Relaxed structures from a DFT study of interstitial Si at the Si core of the Frank partial of vacancy type in SiC (P63mc)

They can include metastable forms and reference structures, such as a clean host or a free molecule. Learned potentials proposed many of the starting structures, and made any amorphous part.

The defect in the perfect supercell (C384Si385, charge +2), relaxed in r2SCAN:
769
Lattice="15.992 -20.1532 0 15.992 20.1532 0 0 0 12.3107" pbc="T T T"
C 17.775 -15.719 -0.001
C 10.66 -13.22 -0.001
C 15.993 -13.216 -0.001
C 21.324 -13.224 -0.001
C 8.884 -10.699 0
C 14.215 -10.694 0
C 19.546 -10.696 -0.001
Si 10.66 -10.072 0
Si 15.993 -10.069 0
Si 21.324 -10.075 0
C 10.662 -8.186 0
C 15.992 -8.184 0
C 21.323 -8.188 0
Si 7.11 -7.561 -0.001
Si 12.438 -7.554 0
Si 17.769 -7.554 0
Si 23.098 -7.56 0
C 7.11 -5.665 -0.001
C 12.439 -5.661 0
C 17.769 -5.661 0
C 23.099 -5.664 0
Si 10.663 -5.039 0
Si 15.992 -5.037 0
Si 21.32 -5.04 0
C 5.334 -3.153 -0.001
C 10.662 -3.151 0
C 15.992 -3.15 0
C 21.321 -3.151 -0.001
Si 8.888 -2.521 0
Si 14.216 -2.519 0
Si 19.543 -2.52 0
C 3.543 -0.627 0.002
C 8.884 -0.626 0
C 14.215 -0.626 0
C 19.545 -0.626 0
C 30.217 -0.596 0.014
Si 5.341 0.001 0.001
Si 10.665 -0.002 0
Si 15.992 -0.003 0
Si 21.317 -0.001 -0.001
C 5.331 1.889 -0.001
C 10.661 1.886 0
C 15.992 1.885 0
C 21.322 1.886 -0.001
Si 7.115 2.521 -0.001
Si 12.44 2.516 0
Si 17.768 2.516 0
C 7.108 4.413 0
C 12.438 4.41 0
C 17.769 4.41 0
C 23.1 4.413 -0.001
Si 10.663 5.033 0
Si 15.992 5.031 0
Si 21.32 5.036 0
C 10.661 6.921 0
C 15.992 6.92 0
C 21.324 6.923 0
Si 14.215 7.547 0
Si 8.885 7.554 0
Si 19.546 7.55 -0.001
Si 24.872 7.563 0
C 8.883 9.448 0
C 14.215 9.442 0
Si 10.659 10.065 0
Si 15.993 10.06 -0.001
Si 21.324 10.07 -0.001
C 10.658 11.955 -0.001
Si 17.776 12.57 -0.001
C 17.782 14.466 -0.001
Si 15.104 -17.597 1.538
C 15.104 -15.724 1.538
Si 13.321 -15.094 1.538
Si 18.668 -15.094 1.538
C 13.327 -13.217 1.538
C 18.66 -13.216 1.539
Si 11.546 -12.585 1.538
Si 16.883 -12.582 1.538
C 11.55 -10.696 1.539
C 16.881 -10.694 1.539
C 22.211 -10.701 1.539
Si 7.995 -10.076 1.539
Si 13.326 -10.069 1.539
Si 18.659 -10.071 1.539
C 7.997 -8.189 1.539
C 13.327 -8.185 1.539
C 18.657 -8.185 1.539
C 23.987 -8.191 1.539
Si 9.774 -7.556 1.539
Si 15.104 -7.553 1.539
Si 20.434 -7.556 1.539
Si 25.763 -7.567 1.539
C 9.774 -5.662 1.539
C 15.104 -5.661 1.539
C 20.434 -5.662 1.539
C 25.764 -5.668 1.539
Si 8 -5.041 1.539
Si 13.327 -5.037 1.539
Si 18.656 -5.038 1.539
Si 23.984 -5.044 1.539
C 2.686 -3.174 1.538
C 7.997 -3.152 1.539
C 13.327 -3.15 1.539
C 18.657 -3.15 1.539
C 23.985 -3.152 1.538
C 29.257 -3.217 1.539
Si 27.509 -2.551 1.538
Si 6.225 -2.524 1.538
Si 11.552 -2.52 1.539
Si 16.879 -2.519 1.539
Si 22.204 -2.521 1.539
C 0.87 -0.598 1.538
C 6.218 -0.626 1.538
C 11.55 -0.626 1.539
C 16.88 -0.626 1.539
C 22.208 -0.626 1.538
C 27.495 -0.633 1.538
Si 2.71 0.03 1.538
Si 8.002 -0.001 1.539
Si 13.328 -0.003 1.539
Si 18.655 -0.002 1.539
Si 23.976 0.001 1.538
Si 29.142 0.133 1.538
C 2.666 1.904 1.538
C 7.996 1.886 1.539
C 13.327 1.885 1.539
C 18.657 1.886 1.539
C 23.986 1.888 1.538
C 29.304 1.946 1.538
Si 4.46 2.532 1.538
Si 9.777 2.517 1.539
Si 15.104 2.515 1.539
Si 20.431 2.517 1.539
Si 25.753 2.529 1.538
C 4.445 4.42 1.539
C 9.773 4.411 1.539
C 15.104 4.409 1.539
C 20.435 4.411 1.539
C 25.765 4.418 1.538
Si 7.999 5.037 1.539
Si 13.327 5.031 1.539
Si 18.656 5.033 1.539
Si 23.982 5.041 1.538
C 7.996 6.924 1.539
C 13.326 6.92 1.539
C 18.658 6.921 1.539
C 23.988 6.927 1.539
Si 11.55 7.549 1.539
Si 16.881 7.547 1.539
Si 6.222 7.56 1.539
Si 22.209 7.556 1.539
C 11.548 9.444 1.539
C 16.882 9.443 1.539
C 22.212 9.45 1.539
Si 7.996 10.073 1.539
Si 13.326 10.06 1.539
Si 18.66 10.061 1.539
C 18.663 11.949 1.539
C 13.325 11.951 1.539
Si 15.104 12.569 1.539
Si 20.441 12.582 1.539
C 15.103 14.471 1.538
C 20.444 14.479 1.539
Si 13.306 15.051 1.538
Si 18.672 15.078 1.538
Si 16.895 17.495 1.538
Si 15.102 18.953 1.538
C 16 -18.207 3.089
Si 17.8 -17.594 3.085
C 17.775 -15.719 3.078
Si 15.996 -15.093 3.081
C 10.66 -13.22 3.078
C 15.993 -13.216 3.077
C 21.324 -13.224 3.078
Si 14.215 -12.582 3.078
Si 19.55 -12.586 3.079
C 8.884 -10.699 3.078
C 14.215 -10.694 3.078
C 19.546 -10.696 3.078
Si 10.66 -10.072 3.078
Si 15.993 -10.069 3.078
Si 21.324 -10.075 3.078
C 10.662 -8.186 3.078
C 15.992 -8.184 3.078
C 21.323 -8.188 3.078
Si 7.11 -7.561 3.078
Si 12.439 -7.554 3.078
Si 17.769 -7.554 3.078
Si 23.098 -7.56 3.078
C 7.11 -5.665 3.078
C 12.439 -5.661 3.078
C 17.769 -5.661 3.078
C 23.099 -5.664 3.078
Si 26.646 -5.053 3.08
Si 5.337 -5.047 3.079
Si 10.663 -5.039 3.078
Si 15.992 -5.037 3.078
Si 21.32 -5.04 3.078
C 5.334 -3.153 3.078
C 10.662 -3.151 3.078
C 15.992 -3.15 3.078
C 21.321 -3.151 3.078
C 26.642 -3.155 3.084
Si 3.564 -2.532 3.081
Si 8.888 -2.521 3.078
Si 14.216 -2.519 3.078
Si 19.543 -2.52 3.078
Si 24.862 -2.525 3.082
C 3.543 -0.627 3.075
C 8.884 -0.626 3.077
C 14.215 -0.626 3.078
C 19.545 -0.626 3.078
C 24.865 -0.627 3.081
C 30.217 -0.599 3.061
Si 5.341 0.001 3.076
Si 10.665 -0.002 3.077
Si 15.992 -0.003 3.078
Si 21.317 -0.001 3.078
Si 26.619 0.006 3.093
C 5.331 1.889 3.078
C 10.661 1.886 3.078
C 15.992 1.885 3.078
C 21.322 1.886 3.078
C 26.649 1.892 3.079
Si 7.115 2.521 3.078
Si 12.44 2.516 3.078
Si 17.768 2.516 3.078
Si 23.093 2.521 3.078
Si 28.406 2.559 3.096
C 7.108 4.413 3.078
C 12.438 4.41 3.078
C 17.769 4.41 3.078
C 23.1 4.413 3.078
C 28.428 4.434 3.081
Si 5.338 5.045 3.079
Si 10.663 5.033 3.078
Si 15.992 5.031 3.078
Si 21.32 5.036 3.078
Si 26.643 5.053 3.079
C 10.661 6.921 3.078
C 15.992 6.92 3.078
C 21.324 6.923 3.078
Si 14.215 7.547 3.078
Si 8.885 7.554 3.078
Si 19.546 7.55 3.078
Si 24.872 7.562 3.078
C 8.883 9.448 3.078
C 14.215 9.443 3.078
C 19.548 9.445 3.079
Si 10.659 10.065 3.078
Si 15.993 10.06 3.078
Si 21.324 10.07 3.078
C 10.658 11.955 3.078
C 15.994 11.951 3.079
C 21.325 11.959 3.079
Si 12.434 12.57 3.082
Si 17.776 12.57 3.078
C 12.431 14.466 3.087
C 17.781 14.466 3.078
Si 16.003 15.052 3.093
C 16.021 16.937 3.127
Si 14.207 17.493 3.088
Si 16.081 -20.02 3.224
Si 15.097 -17.593 4.641
C 15.102 -15.719 4.62
Si 13.322 -15.092 4.622
Si 18.666 -15.099 4.621
C 13.326 -13.215 4.617
C 18.659 -13.219 4.617
Si 11.547 -12.586 4.617
Si 16.884 -12.584 4.618
C 11.55 -10.696 4.616
C 16.881 -10.695 4.616
C 22.211 -10.701 4.617
Si 7.996 -10.077 4.617
Si 13.326 -10.07 4.617
Si 18.659 -10.071 4.617
C 7.997 -8.189 4.617
C 13.327 -8.185 4.616
C 18.657 -8.186 4.617
C 23.987 -8.191 4.617
Si 9.774 -7.556 4.617
Si 15.104 -7.553 4.617
Si 20.434 -7.556 4.617
Si 25.762 -7.566 4.617
C 9.774 -5.662 4.617
C 15.104 -5.661 4.616
C 20.434 -5.662 4.616
C 25.762 -5.668 4.618
Si 8 -5.041 4.617
Si 13.327 -5.037 4.616
Si 18.656 -5.038 4.616
Si 23.983 -5.044 4.618
C 2.677 -3.155 4.621
C 7.998 -3.151 4.617
C 13.327 -3.15 4.616
C 18.657 -3.15 4.617
C 23.983 -3.153 4.619
C 29.308 -3.175 4.634
Si 6.226 -2.523 4.617
Si 11.552 -2.52 4.616
Si 16.879 -2.519 4.617
Si 22.204 -2.521 4.618
Si 27.532 -2.533 4.619
C 6.217 -0.626 4.615
C 11.55 -0.626 4.616
C 16.88 -0.626 4.617
C 22.208 -0.626 4.618
C 27.549 -0.627 4.607
Si 2.698 0.007 4.632
Si 8.002 -0.001 4.615
Si 13.328 -0.003 4.616
Si 18.655 -0.002 4.617
Si 23.976 0 4.621
Si 29.296 0.03 4.65
C 2.67 1.893 4.618
C 7.997 1.887 4.616
C 13.327 1.885 4.616
C 18.657 1.886 4.617
C 23.986 1.888 4.617
C 29.32 1.904 4.615
Si 4.456 2.527 4.62
Si 9.777 2.517 4.617
Si 15.104 2.515 4.616
Si 20.431 2.517 4.617
Si 25.753 2.527 4.621
C 4.444 4.418 4.617
C 9.773 4.411 4.617
C 15.104 4.409 4.617
C 20.435 4.411 4.616
C 25.764 4.417 4.617
Si 8 5.037 4.617
Si 13.327 5.032 4.617
Si 18.656 5.033 4.617
Si 23.983 5.041 4.617
C 7.996 6.925 4.617
C 13.326 6.92 4.617
C 18.658 6.921 4.617
C 23.988 6.927 4.617
Si 11.55 7.549 4.617
Si 16.881 7.548 4.617
Si 6.222 7.56 4.617
Si 22.209 7.556 4.617
C 11.548 9.444 4.617
C 16.882 9.444 4.617
C 22.212 9.45 4.617
Si 7.996 10.073 4.617
Si 13.326 10.059 4.618
Si 18.66 10.064 4.618
C 13.325 11.948 4.62
C 18.661 11.955 4.619
Si 15.101 12.569 4.621
Si 20.438 12.587 4.617
C 15.098 14.465 4.625
C 20.438 14.485 4.617
Si 13.319 15.076 4.626
Si 18.665 15.099 4.618
Si 16.898 17.601 4.638
C 0.913 -0.633 4.652
C 30.212 -0.627 6.146
Si 15.994 -20.145 6.179
C 15.994 -18.259 6.156
Si 17.777 -17.621 6.159
C 17.77 -15.733 6.155
Si 15.997 -15.096 6.16
C 10.661 -13.223 6.155
C 15.994 -13.217 6.156
C 21.324 -13.225 6.155
Si 14.216 -12.583 6.156
Si 19.55 -12.588 6.156
C 8.885 -10.7 6.155
C 14.216 -10.694 6.155
C 19.546 -10.697 6.156
Si 10.661 -10.073 6.155
Si 15.993 -10.069 6.155
Si 21.324 -10.075 6.155
C 10.662 -8.187 6.155
C 15.992 -8.184 6.155
C 21.322 -8.188 6.155
Si 7.11 -7.56 6.156
Si 12.439 -7.554 6.155
Si 17.769 -7.554 6.155
Si 23.098 -7.56 6.155
C 7.11 -5.665 6.156
C 12.439 -5.661 6.155
C 17.769 -5.661 6.155
C 23.098 -5.664 6.156
Si 5.337 -5.045 6.156
Si 10.664 -5.039 6.155
Si 15.992 -5.037 6.155
Si 21.319 -5.04 6.156
Si 26.648 -5.049 6.157
C 5.337 -3.153 6.157
C 10.663 -3.151 6.155
C 15.992 -3.15 6.155
C 21.321 -3.151 6.156
C 26.651 -3.154 6.156
Si 3.568 -2.526 6.159
Si 8.889 -2.521 6.155
Si 14.215 -2.519 6.155
Si 19.542 -2.52 6.156
Si 24.87 -2.524 6.156
C 3.565 -0.627 6.16
C 8.885 -0.626 6.154
C 14.215 -0.626 6.155
C 19.545 -0.626 6.156
C 24.879 -0.626 6.153
Si 5.345 0.001 6.158
Si 10.665 -0.002 6.155
Si 15.992 -0.003 6.155
Si 21.318 -0.001 6.156
Si 26.647 0.001 6.159
C 5.334 1.888 6.156
C 10.662 1.886 6.155
C 15.992 1.885 6.155
C 21.322 1.886 6.156
C 26.654 1.889 6.154
Si 7.115 2.521 6.156
Si 12.44 2.516 6.155
Si 17.768 2.516 6.155
Si 23.093 2.52 6.156
Si 28.42 2.535 6.163
C 7.109 4.413 6.155
C 12.438 4.41 6.155
C 17.769 4.41 6.155
C 23.099 4.413 6.155
C 28.43 4.422 6.156
Si 5.337 5.043 6.156
Si 10.663 5.034 6.155
Si 15.992 5.031 6.155
Si 21.32 5.036 6.155
Si 26.648 5.047 6.156
C 10.661 6.922 6.155
C 15.993 6.92 6.155
C 21.323 6.924 6.155
Si 14.216 7.547 6.156
Si 8.886 7.554 6.155
Si 19.546 7.551 6.156
Si 24.874 7.561 6.155
C 8.883 9.449 6.155
C 14.216 9.442 6.156
C 19.548 9.446 6.156
Si 10.66 10.067 6.155
Si 15.994 10.062 6.156
Si 21.324 10.071 6.156
C 10.659 11.958 6.156
C 15.994 11.953 6.157
C 21.325 11.961 6.156
Si 12.435 12.578 6.158
Si 17.771 12.583 6.156
C 12.433 14.477 6.161
C 17.77 14.484 6.155
Si 15.993 15.096 6.157
C 15.992 16.997 6.162
Si 14.216 17.619 6.16
Si 15.102 -17.619 7.693
C 15.104 -15.731 7.694
Si 13.326 -15.101 7.693
Si 18.664 -15.105 7.694
C 13.327 -13.22 7.694
C 18.659 -13.222 7.694
Si 11.548 -12.588 7.694
Si 16.884 -12.583 7.694
C 11.55 -10.697 7.694
C 16.882 -10.695 7.694
C 22.211 -10.701 7.694
Si 7.996 -10.077 7.694
Si 13.326 -10.07 7.694
Si 18.659 -10.071 7.694
C 7.997 -8.189 7.694
C 13.327 -8.185 7.694
C 18.657 -8.185 7.694
C 23.987 -8.191 7.694
Si 9.774 -7.556 7.694
Si 15.104 -7.553 7.694
Si 20.433 -7.556 7.694
Si 25.762 -7.565 7.694
C 9.775 -5.663 7.694
C 15.104 -5.661 7.694
C 20.433 -5.663 7.694
C 25.762 -5.667 7.694
Si 8 -5.041 7.694
Si 13.328 -5.037 7.694
Si 18.656 -5.038 7.694
Si 23.983 -5.043 7.694
C 2.669 -3.152 7.694
C 8.001 -3.152 7.694
C 13.327 -3.15 7.694
C 18.656 -3.15 7.694
C 23.986 -3.152 7.694
C 29.318 -3.155 7.694
Si 6.23 -2.523 7.694
Si 11.552 -2.52 7.694
Si 16.879 -2.519 7.694
Si 22.206 -2.521 7.694
Si 27.537 -2.527 7.694
C 0.894 -0.627 7.693
C 6.226 -0.626 7.694
C 11.55 -0.626 7.694
C 16.88 -0.626 7.694
C 22.213 -0.626 7.694
C 27.544 -0.627 7.693
Si 2.677 0.003 7.693
Si 8.005 -0.001 7.694
Si 13.328 -0.003 7.694
Si 18.655 -0.002 7.694
Si 23.985 -0.001 7.694
Si 29.31 0.003 7.693
C 2.668 1.89 7.694
C 7.998 1.887 7.694
C 13.327 1.885 7.694
C 18.657 1.886 7.694
C 23.988 1.887 7.694
C 29.32 1.891 7.693
Si 4.451 2.525 7.694
Si 9.777 2.518 7.694
Si 15.104 2.515 7.694
Si 20.431 2.518 7.694
Si 25.757 2.524 7.694
C 4.444 4.416 7.694
C 9.773 4.411 7.694
C 15.104 4.409 7.694
C 20.434 4.411 7.694
C 25.765 4.415 7.694
Si 8 5.038 7.694
Si 13.327 5.031 7.694
Si 18.656 5.033 7.694
Si 23.984 5.04 7.694
C 7.996 6.925 7.694
C 13.326 6.92 7.694
C 18.658 6.921 7.694
C 23.988 6.926 7.694
Si 16.881 7.548 7.694
Si 6.222 7.56 7.694
Si 11.55 7.55 7.694
Si 22.21 7.556 7.694
C 11.55 9.446 7.694
C 16.883 9.443 7.694
C 22.213 9.45 7.694
Si 7.996 10.073 7.694
Si 13.327 10.062 7.694
Si 18.659 10.067 7.694
C 13.327 11.954 7.694
C 18.659 11.959 7.694
Si 15.104 12.58 7.694
Si 20.437 12.589 7.694
C 15.103 14.481 7.694
C 20.436 14.487 7.694
Si 13.325 15.1 7.694
Si 18.662 15.105 7.694
Si 16.886 17.624 7.693
Si 15.995 -20.145 9.208
C 15.994 -18.259 9.23
Si 17.777 -17.621 9.228
C 17.77 -15.733 9.233
Si 15.997 -15.096 9.228
C 10.661 -13.223 9.232
C 15.994 -13.217 9.232
C 21.324 -13.225 9.232
Si 14.216 -12.583 9.231
Si 19.55 -12.588 9.232
C 8.885 -10.7 9.233
C 14.216 -10.694 9.232
C 19.546 -10.697 9.232
Si 10.661 -10.073 9.232
Si 15.993 -10.069 9.233
Si 21.324 -10.075 9.233
C 10.662 -8.187 9.233
C 15.992 -8.184 9.233
C 21.322 -8.188 9.233
Si 7.11 -7.56 9.232
Si 12.439 -7.554 9.233
Si 17.769 -7.554 9.233
Si 23.098 -7.56 9.233
C 7.11 -5.665 9.232
C 12.439 -5.661 9.233
C 17.769 -5.661 9.233
C 23.098 -5.664 9.232
Si 5.337 -5.045 9.232
Si 10.664 -5.039 9.233
Si 15.992 -5.037 9.233
Si 21.319 -5.04 9.232
Si 26.648 -5.049 9.231
C 5.337 -3.153 9.231
C 10.663 -3.151 9.233
C 15.992 -3.15 9.233
C 21.321 -3.151 9.232
C 26.651 -3.154 9.232
Si 3.568 -2.526 9.228
Si 8.889 -2.521 9.233
Si 14.215 -2.519 9.233
Si 19.542 -2.52 9.232
Si 24.87 -2.524 9.232
C 3.565 -0.627 9.227
C 8.885 -0.626 9.234
C 14.215 -0.626 9.233
C 19.545 -0.626 9.232
C 24.879 -0.626 9.234
C 30.212 -0.627 9.24
Si 5.345 0.001 9.229
Si 10.665 -0.002 9.233
Si 15.992 -0.003 9.233
Si 21.318 -0.001 9.231
Si 26.647 0.001 9.229
C 5.334 1.888 9.232
C 10.662 1.886 9.233
C 15.992 1.885 9.233
C 21.322 1.886 9.232
C 26.654 1.889 9.233
Si 7.115 2.521 9.232
Si 12.44 2.516 9.233
Si 17.767 2.516 9.233
Si 23.093 2.52 9.231
Si 28.42 2.535 9.224
C 7.109 4.413 9.233
C 12.438 4.41 9.233
C 17.769 4.41 9.233
C 23.099 4.413 9.232
C 28.43 4.422 9.231
Si 5.337 5.043 9.231
Si 10.663 5.034 9.233
Si 15.992 5.031 9.233
Si 21.32 5.036 9.232
Si 26.648 5.047 9.231
C 10.661 6.922 9.233
C 15.993 6.92 9.233
C 21.323 6.924 9.233
Si 14.216 7.547 9.233
Si 8.886 7.554 9.233
Si 19.546 7.551 9.232
Si 24.874 7.561 9.232
C 8.883 9.449 9.233
C 14.216 9.442 9.232
C 19.548 9.446 9.232
Si 10.66 10.067 9.233
Si 15.994 10.062 9.232
Si 21.324 10.071 9.232
C 10.659 11.958 9.232
C 15.994 11.953 9.23
C 21.325 11.961 9.232
Si 12.435 12.578 9.23
Si 17.771 12.583 9.232
C 12.433 14.477 9.227
C 17.77 14.484 9.233
Si 15.993 15.096 9.23
C 15.992 16.997 9.225
Si 14.216 17.619 9.229
Si 15.097 -17.593 10.745
C 0.913 -0.633 10.734
Si 29.296 0.03 10.737
Si 16.898 17.601 10.749
C 15.102 -15.718 10.767
Si 13.322 -15.092 10.765
Si 18.666 -15.099 10.766
C 13.326 -13.215 10.77
C 18.659 -13.219 10.77
Si 11.546 -12.585 10.771
Si 16.884 -12.584 10.77
C 11.55 -10.696 10.771
C 16.881 -10.695 10.772
C 22.211 -10.701 10.771
Si 7.996 -10.077 10.771
Si 13.326 -10.07 10.771
Si 18.659 -10.071 10.771
C 7.997 -8.189 10.771
C 13.327 -8.185 10.772
C 18.657 -8.186 10.772
C 23.987 -8.191 10.771
Si 9.774 -7.556 10.771
Si 15.104 -7.553 10.772
Si 20.434 -7.556 10.772
Si 25.762 -7.566 10.771
C 9.774 -5.662 10.772
C 15.104 -5.661 10.772
C 20.434 -5.662 10.772
C 25.762 -5.668 10.77
Si 8 -5.041 10.771
Si 13.327 -5.037 10.772
Si 18.656 -5.038 10.772
Si 23.983 -5.044 10.77
C 2.678 -3.155 10.766
C 7.998 -3.151 10.772
C 13.327 -3.15 10.772
C 18.657 -3.15 10.772
C 23.983 -3.153 10.769
C 29.309 -3.174 10.755
Si 6.226 -2.523 10.77
Si 11.552 -2.52 10.772
Si 16.879 -2.519 10.772
Si 22.204 -2.521 10.77
Si 27.533 -2.532 10.769
C 6.217 -0.626 10.773
C 11.55 -0.626 10.772
C 16.88 -0.626 10.772
C 22.208 -0.626 10.77
C 27.549 -0.627 10.78
Si 2.698 0.007 10.755
Si 8.002 -0.001 10.773
Si 13.328 -0.003 10.772
Si 18.655 -0.002 10.771
Si 23.976 0 10.767
C 2.67 1.893 10.769
C 7.997 1.887 10.772
C 13.327 1.885 10.772
C 18.657 1.886 10.772
C 23.986 1.888 10.77
C 29.32 1.904 10.771
Si 4.456 2.527 10.768
Si 9.777 2.517 10.772
Si 15.104 2.515 10.772
Si 20.431 2.517 10.771
Si 25.753 2.527 10.766
C 4.444 4.418 10.771
C 9.773 4.411 10.772
C 15.104 4.409 10.772
C 20.435 4.411 10.771
C 25.764 4.417 10.77
Si 8 5.037 10.771
Si 13.327 5.032 10.772
Si 18.656 5.033 10.771
Si 23.983 5.041 10.771
C 7.996 6.925 10.772
C 13.326 6.92 10.772
C 18.658 6.921 10.771
C 23.988 6.927 10.771
Si 11.55 7.549 10.772
Si 16.881 7.548 10.771
Si 6.222 7.56 10.771
Si 22.209 7.556 10.771
C 11.548 9.444 10.771
C 16.882 9.443 10.771
C 22.212 9.45 10.771
Si 7.996 10.073 10.771
Si 13.326 10.059 10.77
Si 18.66 10.064 10.77
C 13.325 11.948 10.768
C 18.661 11.954 10.769
Si 15.101 12.569 10.767
Si 20.438 12.587 10.771
C 15.098 14.465 10.762
C 20.439 14.485 10.771
Si 13.32 15.077 10.762
Si 18.665 15.099 10.769
Si 16.081 -20.02 12.162
C 16.001 -18.207 12.297
Si 17.8 -17.594 12.302
Si 15.996 -15.093 12.307
Si 14.215 -12.582 12.309
Si 19.55 -12.586 12.309
Si 26.646 -5.053 12.307
Si 5.337 -5.047 12.309
C 26.642 -3.155 12.304
Si 3.564 -2.532 12.306
Si 24.862 -2.525 12.306
C 24.865 -0.627 12.307
Si 26.619 0.006 12.294
C 26.649 1.892 12.308
Si 23.093 2.521 12.309
Si 28.406 2.559 12.29
C 28.427 4.434 12.306
Si 5.338 5.045 12.309
Si 26.643 5.053 12.309
C 19.548 9.445 12.309
C 15.994 11.951 12.309
C 21.325 11.959 12.309
Si 12.434 12.57 12.306
C 12.431 14.466 12.301
Si 16.003 15.051 12.294
C 16.023 16.935 12.258
Si 14.21 17.494 12.302
